Relaxed crystal structures

LiSrP (P-6m2), relaxed in r2SCANh:
{"group": "P-6m2", "cell": {"a": 4.279, "c": 4.245}, "sites": [["Li", "1a", 0, 0, 0], ["Sr", "1d", "1/3", "2/3", 0.5], ["P", "1e", "2/3", "1/3", 0]]}

LiMgAs (F-43m), relaxed in r2SCANh:
{"group": "F-43m", "cell": {"a": 6.156}, "sites": [["Li", "4b", 0.5, 0.5, 0.5], ["Mg", "4a", 0, 0, 0], ["As", "4c", 0.25, 0.25, 0.25]]}

KMgP (P213), relaxed in r2SCANh:
{"group": "P2_13", "cell": {"a": 6.913}, "sites": [["K", "4a", 0.0954, 0.0954, 0.0954], ["Mg", "4a", 0.3955, 0.3955, 0.3955], ["P", "4a", 0.8174, 0.8174, 0.8174]]}

NaBeP (P213), relaxed in r2SCANh:
{"group": "P2_13", "cell": {"a": 5.922}, "sites": [["Na", "4a", 0.1009, 0.1009, 0.1009], ["Be", "4a", 0.3985, 0.3985, 0.3985], ["P", "4a", 0.8171, 0.8171, 0.8171]]}

NaCaP (F-43m), relaxed in r2SCANh:
{"group": "F-43m", "cell": {"a": 6.759}, "sites": [["Na", "4b", 0.5, 0.5, 0.5], ["Ca", "4a", 0, 0, 0], ["P", "4c", 0.25, 0.25, 0.25]]}

NaCaP (P-62m), relaxed in r2SCANh:
{"group": "P-62m", "cell": {"a": 7.391, "c": 4.304}, "sites": [["Ca", "3g", 0.5864, 0, 0.5], ["Na", "3f", 0.2439, 0, 0], ["P", "2c", "1/3", "2/3", 0], ["P", "1b", 0, 0, 0.5]]}

NaMgP (F-43m), relaxed in r2SCANh:
{"group": "F-43m", "cell": {"a": 6.317}, "sites": [["Na", "4b", 0.5, 0.5, 0.5], ["Mg", "4a", 0, 0, 0], ["P", "4c", 0.25, 0.25, 0.25]]}

KCaP (F-43m), relaxed in r2SCANh:
{"group": "F-43m", "cell": {"a": 7.175}, "sites": [["K", "4b", 0.5, 0.5, 0.5], ["Ca", "4a", 0, 0, 0], ["P", "4c", 0.25, 0.25, 0.25]]}

LiCaP (F-43m), relaxed in r2SCANh:
{"group": "F-43m", "cell": {"a": 6.49}, "sites": [["Li", "4b", 0.5, 0.5, 0.5], ["Ca", "4a", 0, 0, 0], ["P", "4c", 0.25, 0.25, 0.25]]}

LiCaP (Pnma), relaxed in r2SCANh:
{"group": "Pnma", "cell": {"a": 7.058, "b": 4.191, "c": 7.712}, "sites": [["Li", "4c", 0.1466, 0.25, 0.0677], ["Ca", "4c", 0.0152, 0.25, 0.6967], ["P", "4c", 0.2687, 0.25, 0.3971]]}

LiCaP (P63/mmc), relaxed in r2SCANh:
{"group": "P6_3/mmc", "cell": {"a": 4.245, "c": 7.397}, "sites": [["Ca", "2a", 0, 0, 0], ["Li", "2d", "1/3", "2/3", 0.75], ["P", "2c", "1/3", "2/3", 0.25]]}
